Relaxed structures from a DFT study of a 4-layer stack of MoSi2N4 in AbBcBbA BcCaCcB CaAbAaC AbBcBbA stacking; sites lettered from the bottom, anions in capitals

They can include metastable forms, forms that only their symmetry keeps from distorting, and reference structures, such as a clean host or a free molecule. Many lattices were held, and may come from another functional.

A free-standing sheet (4 Mo, 16 N and 8 Si atoms), relaxed in r2SCAN+rVV10:
28
Lattice="2.5036 -1.4454 0 2.5036 1.4454 0 0 0 52" pbc="T T F"
N 0 0 7.62
Si 1.669 0 8.115
N 1.669 0 9.849
Mo 3.338 0 11.096
N 1.669 0 12.342
Si 1.669 0 14.076
N 0 0 14.568
N 1.669 0 17.56
Si 3.338 0 18.053
N 3.338 0 19.787
Mo 0 0 21.033
N 3.338 0 22.279
Si 3.338 0 24.013
N 1.669 0 24.506
N 3.338 0 27.494
Si 0 0 27.987
N 0 0 29.721
Mo 1.669 0 30.967
N 0 0 32.213
Si 0 0 33.948
N 3.338 0 34.44
N 0 0 37.431
Si 1.669 0 37.924
N 1.669 0 39.658
Mo 3.338 0 40.904
N 1.669 0 42.151
Si 1.669 0 43.885
N 0 0 44.38

A free-standing sheet (4 Mo, 16 N and 8 Si atoms), relaxed in rev-vdW-DF2:
28
Lattice="2.5144 -1.4517 0 2.5144 1.4517 0 0 0 52" pbc="T T F"
N 0 0 7.546
Si 1.676 0 8.048
N 1.676 0 9.793
Mo 3.353 0 11.039
N 1.676 0 12.285
Si 1.676 0 14.029
N 0 0 14.53
N 1.676 0 17.522
Si 3.353 0 18.023
N 3.353 0 19.768
Mo 0 0 21.014
N 3.353 0 22.26
Si 3.353 0 24.004
N 1.676 0 24.505
N 3.353 0 27.495
Si 0 0 27.996
N 0 0 29.741
Mo 1.676 0 30.986
N 0 0 32.232
Si 0 0 33.977
N 3.353 0 34.477
N 0 0 37.469
Si 1.676 0 37.971
N 1.676 0 39.715
Mo 3.353 0 40.961
N 1.676 0 42.207
Si 1.676 0 43.952
N 0 0 44.454

A free-standing sheet (4 Mo, 16 N and 8 Si atoms), relaxed in optB86b-vdW:
28
Lattice="2.5139 -1.4514 0 2.5139 1.4514 0 0 0 52" pbc="T T F"
N 0 0 7.542
Si 1.676 0 8.047
N 1.676 0 9.792
Mo 3.352 0 11.038
N 1.676 0 12.284
Si 1.676 0 14.03
N 0 0 14.533
N 1.676 0 17.518
Si 3.352 0 18.022
N 3.352 0 19.768
Mo 0 0 21.013
N 3.352 0 22.259
Si 3.352 0 24.005
N 1.676 0 24.508
N 3.352 0 27.492
Si 0 0 27.996
N 0 0 29.741
Mo 1.676 0 30.987
N 0 0 32.233
Si 0 0 33.978
N 3.352 0 34.481
N 0 0 37.467
Si 1.676 0 37.971
N 1.676 0 39.716
Mo 3.352 0 40.962
N 1.676 0 42.208
Si 1.676 0 43.953
N 0 0 44.458

A free-standing sheet (4 Mo, 16 N and 8 Si atoms), relaxed in LDA:
28
Lattice="2.4929 -1.4392 0 2.4929 1.4392 0 0 0 52" pbc="T T F"
N 0 0 7.673
Si 1.662 0 8.168
N 1.662 0 9.901
Mo 3.324 0 11.132
N 1.662 0 12.363
Si 1.662 0 14.095
N 0 0 14.588
N 1.662 0 17.587
Si 3.324 0 18.081
N 3.324 0 19.814
Mo 0 0 21.045
N 3.324 0 22.276
Si 3.324 0 24.008
N 1.662 0 24.501
N 3.324 0 27.498
Si 0 0 27.992
N 0 0 29.725
Mo 1.662 0 30.955
N 0 0 32.186
Si 0 0 33.919
N 3.324 0 34.412
N 0 0 37.411
Si 1.662 0 37.905
N 1.662 0 39.638
Mo 3.324 0 40.869
N 1.662 0 42.099
Si 1.662 0 43.832
N 0 0 44.327
